Relaxed crystal structures

K2Cu9S6 (Cm), relaxed in r2SCAN:
{"group": "Cm", "cell": {"a": 7.986, "b": 7.536, "c": 9.872, "beta": 90.49}, "sites": [["K", "4b", 0.25, 0.2501, 0], ["S", "4b", 0.2198, 0.2489, 0.5149], ["S", "2a", -0.0209, 0, 0.8183], ["S", "2a", 0.4965, 0, 0.8053], ["S", "2a", -0.0151, 0, 0.2094], ["S", "2a", 0.5084, 0, 0.2092], ["Cu", "2a", 0.0392, 0, 0.5115], ["Cu", "2a", 0.3306, 0, 0.6229], ["Cu", "2a", 0.7685, 0, 0.6609], ["Cu", "4b", 0.0444, 0.2401, 0.6968], ["Cu", "2a", 0.2523, 0, 0.2834], ["Cu", "2a", 0.7727, 0, 0.3655], ["Cu", "4b", 0.0446, 0.2508, 0.331]]}

KCu5S3 (Pmma), relaxed in r2SCAN:
{"group": "Pmma", "cell": {"a": 9.338, "b": 3.843, "c": 8.817}, "sites": [["K", "2e", 0.25, 0, 0.5741], ["S", "2e", 0.25, 0, 0.9615], ["S", "4j", 0.0212, 0.5, 0.2933], ["Cu", "2f", 0.25, 0.5, 0.2488], ["Cu", "4i", 0.0805, 0, 0.1486], ["Cu", "4j", 0.112, 0.5, 0.9199]]}

K2Cu9S6 (Pmm2), relaxed in r2SCAN:
{"group": "Pmm2", "cell": {"a": 8.192, "b": 3.864, "c": 9.52}, "sites": [["K", "1a", 0, 0, 0.055], ["K", "1c", 0.5, 0, 0.9867], ["S", "1a", 0, 0, 0.4986], ["S", "1c", 0.5, 0, 0.5153], ["S", "2f", 0.2665, 0.5, 0.204], ["S", "2f", 0.2634, 0.5, 0.7971], ["Cu", "2f", 0.1461, 0.5, 0.4164], ["Cu", "1b", 0, 0.5, 0.7542], ["Cu", "2e", 0.1858, 0, 0.6804], ["Cu", "2e", 0.3209, 0, 0.3174], ["Cu", "1d", 0.5, 0.5, 0.6596], ["Cu", "1d", 0.5, 0.5, 0.3773]]}

K2Cu9S6 (Pmm2), relaxed in r2SCAN:
{"group": "Pmm2", "cell": {"a": 9.211, "b": 3.727, "c": 8.98}, "sites": [["K", "1a", 0, 0, 0.074], ["K", "1c", 0.5, 0, 0.9633], ["S", "1a", 0, 0, 0.4593], ["S", "1c", 0.5, 0, 0.5102], ["S", "2f", 0.2346, 0.5, 0.783], ["S", "2f", 0.2774, 0.5, 0.1917], ["Cu", "1b", 0, 0.5, 0.7565], ["Cu", "2e", 0.1676, 0, 0.6449], ["Cu", "2e", 0.3368, 0, 0.3226], ["Cu", "2f", 0.1381, 0.5, 0.392], ["Cu", "2f", 0.3593, 0.5, 0.5661]]}

K2Cu9S6 (C2), relaxed in r2SCAN:
{"group": "C2", "cell": {"a": 7.571, "b": 7.599, "c": 9.99, "beta": 90.75}, "sites": [["K", "4c", 0.2497, 0, 0.4993], ["Cu", "2a", 0, 0.2207, 0], ["Cu", "4c", 0.0501, 0.4947, 0.1672], ["Cu", "4c", 0.0586, 0.9997, 0.8131], ["Cu", "4c", 0.2454, 0.2017, 0.1834], ["Cu", "4c", 0.2495, 0.3091, 0.8299], ["S", "4c", 0.0035, 0.2548, 0.6944], ["S", "4c", 0.0046, 0.747, 0.2977], ["S", "4c", 0.2466, 0.015, 0.0003]]}

KCu5S3 (Aem2), relaxed in r2SCAN:
{"group": "Aem2", "cell": {"a": 10.17, "b": 7.554, "c": 7.592}, "sites": [["K", "4c", 0.4999, 0.25, 0], ["Cu", "4a", 0, 0, 0.2354], ["Cu", "4c", 0.1739, 0.25, 0.3358], ["Cu", "4c", 0.19, 0.25, 0.7023], ["Cu", "8d", 0.1826, 0.0617, 0.9938], ["S", "4c", 0.0024, 0.25, 0.033], ["S", "8d", 0.3048, 0.0079, 0.2514]]}

K2Cu9S6 (Pm), relaxed in r2SCAN:
{"group": "Pm", "cell": {"a": 8.907, "b": 3.769, "c": 9.827, "beta": 102.83}, "sites": [["K", "1a", 0, 0, 0], ["K", "1a", 0.0296, 0, 0.5167], ["Cu", "1a", 0.2984, 0, 0.3184], ["Cu", "1a", 0.3137, 0, 0.8725], ["Cu", "1a", 0.5901, 0, 0.7642], ["Cu", "1a", 0.6097, 0, 0.3189], ["Cu", "1b", 0.3677, 0.5, 0.6889], ["Cu", "1b", 0.3893, 0.5, 0.1701], ["Cu", "1b", 0.4728, 0.5, 0.4419], ["Cu", "1b", 0.5118, 0.5, 0.9469], ["Cu", "1b", 0.7232, 0.5, 0.6363], ["S", "1a", 0.3968, 0, 0.5616], ["S", "1a", 0.5034, 0, 0.0873], ["S", "1b", 0.1668, 0.5, 0.2484], ["S", "1b", 0.1757, 0.5, 0.8028], ["S", "1b", 0.7262, 0.5, 0.8559], ["S", "1b", 0.7305, 0.5, 0.4186]]}

K2Cu11S7 (C2), relaxed in r2SCAN:
{"group": "C2", "cell": {"a": 45.417, "b": 3.86, "c": 3.926, "beta": 90.63}, "sites": [["K", "4c", 0.1807, 0, 0.7426], ["Cu", "2a", 0, 0.8814, 0], ["Cu", "4c", 0.0388, 0.4228, 0.7901], ["Cu", "4c", 0.0459, 0.9383, 0.3227], ["Cu", "4c", 0.1106, 0.9972, 0.1879], ["Cu", "4c", 0.1117, 0.5402, 0.7328], ["Cu", "4c", 0.2498, 0.5019, 0.75], ["S", "2b", 0, 0.1875, 0.5], ["S", "4c", 0.0694, 0.8719, 0.8378], ["S", "4c", 0.1355, 0.4816, 0.2516], ["S", "4c", 0.2209, 0.5018, 0.246]]}

K2Cu10S7 (C2), relaxed in r2SCAN:
{"group": "C2", "cell": {"a": 5.44, "b": 5.541, "c": 22.09, "beta": 96.94}, "sites": [["S", "2a", 0, 0, 0], ["Cu", "4c", 0.4145, 0.3675, 0.0969], ["Cu", "4c", 0.8219, 0.2956, 0.0522], ["S", "4c", 0.0582, 0.5052, 0.1258], ["Cu", "4c", 0.3425, 0.4051, 0.2107], ["Cu", "4c", 0.8746, 0.4091, 0.2114], ["S", "4c", 0.1323, 0.1259, 0.2638], ["K", "4c", 0.1789, 0.6354, 0.3554], ["S", "4c", 0.2204, 0.1356, 0.4396], ["Cu", "2b", 0, 0.8856, 0.5], ["Cu", "2b", 0, 0.3858, 0.5]]}

K2Cu9S6 (Pm), relaxed in r2SCAN:
{"group": "Pm", "cell": {"a": 5.388, "b": 9.827, "c": 5.45, "beta": 90.27}, "sites": [["K", "1a", 0, 0, 0], ["K", "1a", 0.4993, 0, 0.4994], ["Cu", "1b", 0.5766, 0.5, 0.9776], ["Cu", "2c", 0.2238, 0.3426, 0.7781], ["Cu", "2c", 0.2821, 0.3473, 0.2699], ["Cu", "2c", 0.7097, 0.3042, 0.7081], ["Cu", "2c", 0.7857, 0.3117, 0.2216], ["S", "1b", 0.001, 0.5, 0.0482], ["S", "1b", 0.4914, 0.5, 0.549], ["S", "2c", 0.0161, 0.2014, 0.5085], ["S", "2c", 0.4902, 0.1977, 0.0112]]}

K2Cu9S6 (P1), relaxed in r2SCAN:
{"group": "P1", "cell": {"a": 5.41, "b": 5.423, "c": 9.916, "alpha": 89.91, "beta": 90.51, "gamma": 92.25}, "sites": [["K", "1a", 0.5, 0, 0], ["K", "1a", 0.0052, 0.5051, 0.0026], ["S", "1a", 0.4618, 0.0311, 0.5066], ["S", "1a", 0.9753, 0.5266, 0.51], ["S", "1a", 0.9839, 0.0203, 0.8184], ["S", "1a", 0.0003, 0.0084, 0.2014], ["S", "1a", 0.501, 0.501, 0.7998], ["S", "1a", 0.4993, 0.4921, 0.2078], ["Cu", "1a", 0.0197, 0.9725, 0.5023], ["Cu", "1a", 0.3246, 0.6811, 0.6232], ["Cu", "1a", 0.7689, 0.241, 0.6615], ["Cu", "1a", 0.2789, 0.1957, 0.6921], ["Cu", "1a", 0.8019, 0.7262, 0.6929], ["Cu", "1a", 0.3113, 0.8007, 0.3126], ["Cu", "1a", 0.1926, 0.3061, 0.3381], ["Cu", "1a", 0.7065, 0.1833, 0.3317], ["Cu", "1a", 0.8104, 0.6956, 0.321]]}

K2Cu9S7 (Imm2), relaxed in r2SCAN:
{"group": "Imm2", "cell": {"a": 3.824, "b": 3.825, "c": 42.625}, "sites": [["K", "2a", 0, 0, 0], ["K", "2a", 0, 0, 0.3475], ["Cu", "2b", 0, 0.5, 0.0758], ["Cu", "2b", 0, 0.5, 0.148], ["Cu", "2b", 0, 0.5, 0.2689], ["Cu", "2b", 0, 0.5, 0.424], ["Cu", "2b", 0, 0.5, 0.5752], ["Cu", "2b", 0, 0.5, 0.6436], ["Cu", "2b", 0, 0.5, 0.708], ["Cu", "2b", 0, 0.5, 0.7731], ["Cu", "2b", 0, 0.5, 0.924], ["S", "2a", 0, 0, 0.112], ["S", "2a", 0, 0, 0.2376], ["S", "2a", 0, 0, 0.4557], ["S", "2a", 0, 0, 0.5465], ["S", "2a", 0, 0, 0.6771], ["S", "2a", 0, 0, 0.8015], ["S", "2a", 0, 0, 0.8924]]}
